Relaxed surfaces of Sc2ZrN (Immm)

Miller indices refer to the conventional cell with roughly a = 3.3 Å, b = 4.5 Å, c = 10.0 Å. A slab's termination, or an adsorbate's site, needn't be the most stable one. Unless it was free, the lattice is the bulk crystal's, which may come from another functional.

A (001) slab with O added as an adsorbate (N8OSc16Zr8), relaxed in RPBE with the first 16 atoms held:
33
Lattice="6.6231 4.5063 0 -6.6231 4.5063 0 0 0 23.1219" pbc="T T F"
Sc 0 0 6.32
Sc -3.312 4.506 6.32
Sc 0 4.506 6.32
Sc 3.312 4.506 6.32
Zr -1.656 2.253 7.828
Zr 1.656 2.253 7.828
N -4.967 4.506 7.758
N -1.656 4.506 7.758
N 1.656 4.506 7.758
N 4.967 4.506 7.758
Zr -1.656 6.759 7.828
Zr 1.656 6.759 7.828
Sc 0 0 9.355
Sc -3.312 4.506 9.355
Sc 0 4.506 9.355
Sc 3.312 4.506 9.355
Sc -1.656 2.253 11.264
Sc 1.656 2.269 11.254
Sc 1.656 6.743 11.254
Sc -1.656 6.759 11.264
Zr 0 0 12.818
Zr -3.312 4.506 12.818
Zr -0.001 4.506 12.828
Zr 3.312 4.506 12.828
N 0.025 2.264 12.861
N 3.286 2.264 12.861
N 0.025 6.748 12.861
N 3.286 6.748 12.861
Sc 1.656 2.113 14.316
Sc -1.656 2.253 14.267
O -4.967 4.506 14.336
Sc -1.656 6.759 14.267
Sc 1.656 6.899 14.316

A (001) slab with O added as an adsorbate (N8OSc16Zr8), relaxed in RPBE with the first 16 atoms held:
33
Lattice="6.6231 4.5063 0 -6.6231 4.5063 0 0 0 23.1219" pbc="T T F"
Sc 0 0 6.32
Sc -3.312 4.506 6.32
Sc 0 4.506 6.32
Sc 3.312 4.506 6.32
Zr -1.656 2.253 7.828
Zr 1.656 2.253 7.828
N -4.967 4.506 7.758
N -1.656 4.506 7.758
N 1.656 4.506 7.758
N 4.967 4.506 7.758
Zr -1.656 6.759 7.828
Zr 1.656 6.759 7.828
Sc 0 0 9.355
Sc -3.312 4.506 9.355
Sc 0 4.506 9.355
Sc 3.312 4.506 9.355
Sc -1.688 2.204 11.276
Sc 1.688 2.204 11.276
Sc -1.635 6.773 11.298
Sc 1.635 6.773 11.298
N 0 2.343 12.649
Zr 0 4.533 12.727
Zr -3.339 4.491 12.792
Zr 3.339 4.491 12.792
N -3.301 2.251 12.858
N 3.301 2.251 12.858
N 0 6.799 12.993
Zr 0 0.047 13.104
Sc -1.735 6.555 14.316
Sc 1.735 6.555 14.316
Sc -1.57 2.281 14.371
Sc 1.57 2.281 14.371
O 0 1.177 14.988

A (001) slab with H added as an adsorbate (HN8Sc16Zr8), relaxed in RPBE with the first 16 atoms held:
33
Lattice="6.6231 4.5063 0 -6.6231 4.5063 0 0 0 23.1219" pbc="T T F"
Sc 0 0 6.32
Sc -3.312 4.506 6.32
Sc 0 4.506 6.32
Sc 3.312 4.506 6.32
Zr -1.656 2.253 7.828
Zr 1.656 2.253 7.828
N -4.967 4.506 7.758
N -1.656 4.506 7.758
N 1.656 4.506 7.758
N 4.967 4.506 7.758
Zr -1.656 6.759 7.828
Zr 1.656 6.759 7.828
Sc 0 0 9.355
Sc -3.312 4.506 9.355
Sc 0 4.506 9.355
Sc 3.312 4.506 9.355
Sc -1.656 2.253 11.267
Sc 1.656 2.26 11.262
Sc -1.656 6.759 11.267
Sc 1.656 6.753 11.262
Zr -6.619 4.506 12.793
Zr -3.316 4.506 12.793
Zr 0.006 4.506 12.789
Zr 3.305 4.506 12.789
N 0.007 2.254 12.864
N 3.305 2.254 12.864
N 0.007 6.759 12.864
N 3.305 6.759 12.864
H -4.967 4.506 14.174
Sc -1.656 2.253 14.292
Sc 1.656 2.29 14.307
Sc 1.656 6.723 14.307
Sc -1.656 6.759 14.292

A (001) slab with H added as an adsorbate (HN8Sc16Zr8), relaxed in RPBE with the first 16 atoms held:
33
Lattice="6.6231 4.5063 0 -6.6231 4.5063 0 0 0 23.1219" pbc="T T F"
Sc 0 0 6.32
Sc -3.312 4.506 6.32
Sc 0 4.506 6.32
Sc 3.312 4.506 6.32
Zr -1.656 2.253 7.828
Zr 1.656 2.253 7.828
N -4.967 4.506 7.758
N -1.656 4.506 7.758
N 1.656 4.506 7.758
N 4.967 4.506 7.758
Zr -1.656 6.759 7.828
Zr 1.656 6.759 7.828
Sc 0 0 9.355
Sc -3.312 4.506 9.355
Sc 0 4.506 9.355
Sc 3.312 4.506 9.355
Sc -1.664 2.213 11.262
Sc 1.664 2.213 11.262
Sc -1.646 6.777 11.29
Sc 1.646 6.777 11.29
N 0 2.318 12.748
Zr 0 4.524 12.727
Zr -3.332 4.506 12.799
Zr 3.332 4.506 12.799
N -3.301 2.257 12.88
N 3.301 2.257 12.88
N 0 6.775 12.926
Zr 0 0.048 13.004
Sc -1.601 2.3 14.3
Sc 1.601 2.3 14.3
Sc -1.683 6.635 14.314
Sc 1.683 6.635 14.314
H 0 1.019 14.921

A (001) slab with H added as an adsorbate (HN8Sc16Zr8), relaxed in RPBE with the first 16 atoms held:
33
Lattice="6.6231 4.5063 0 -6.6231 4.5063 0 0 0 23.1219" pbc="T T F"
Sc 0 0 6.32
Sc -3.312 4.506 6.32
Sc 0 4.506 6.32
Sc 3.312 4.506 6.32
Zr -1.656 2.253 7.828
Zr 1.656 2.253 7.828
N -4.967 4.506 7.758
N -1.656 4.506 7.758
N 1.656 4.506 7.758
N 4.967 4.506 7.758
Zr -1.656 6.759 7.828
Zr 1.656 6.759 7.828
Sc 0 0 9.355
Sc -3.312 4.506 9.355
Sc 0 4.506 9.355
Sc 3.312 4.506 9.355
Sc -1.656 2.253 11.262
Sc 1.651 2.253 11.29
Sc -1.651 6.759 11.29
Sc 1.656 6.759 11.262
Zr 0 0 12.817
N 3.312 2.253 12.838
Zr -3.312 4.487 12.764
Zr 0 4.506 12.817
Zr 3.312 4.525 12.764
N -3.312 2.253 12.855
N 0.02 2.253 12.882
N -0.02 6.759 12.882
Sc -1.642 2.253 14.293
Sc 1.642 6.759 14.293
Sc 1.753 2.253 14.388
Sc -1.753 6.759 14.388
H 3.312 2.253 15.66

A (001) slab with H added as an adsorbate (HN8Sc16Zr8), relaxed in RPBE with the first 16 atoms held:
33
Lattice="6.6231 4.5063 0 -6.6231 4.5063 0 0 0 23.1219" pbc="T T F"
Sc 0 0 6.32
Sc -3.312 4.506 6.32
Sc 0 4.506 6.32
Sc 3.312 4.506 6.32
Zr -1.656 2.253 7.828
Zr 1.656 2.253 7.828
N -4.967 4.506 7.758
N -1.656 4.506 7.758
N 1.656 4.506 7.758
N 4.967 4.506 7.758
Zr -1.656 6.759 7.828
Zr 1.656 6.759 7.828
Sc 0 0 9.355
Sc -3.312 4.506 9.355
Sc 0 4.506 9.355
Sc 3.312 4.506 9.355
Sc -1.648 2.26 11.272
Sc 1.648 2.26 11.272
Sc -1.648 6.752 11.272
Sc 1.648 6.752 11.272
Zr 0 0 12.775
Zr -3.288 4.506 12.784
Zr 3.288 4.506 12.784
N -3.312 2.253 12.873
N 0 2.265 12.875
N 3.312 2.253 12.873
Zr 0 4.506 12.868
N 0 6.747 12.875
Sc -1.659 2.15 14.303
Sc 1.659 2.15 14.303
Sc -1.659 6.862 14.303
Sc 1.659 6.862 14.303
H 0 0 14.851
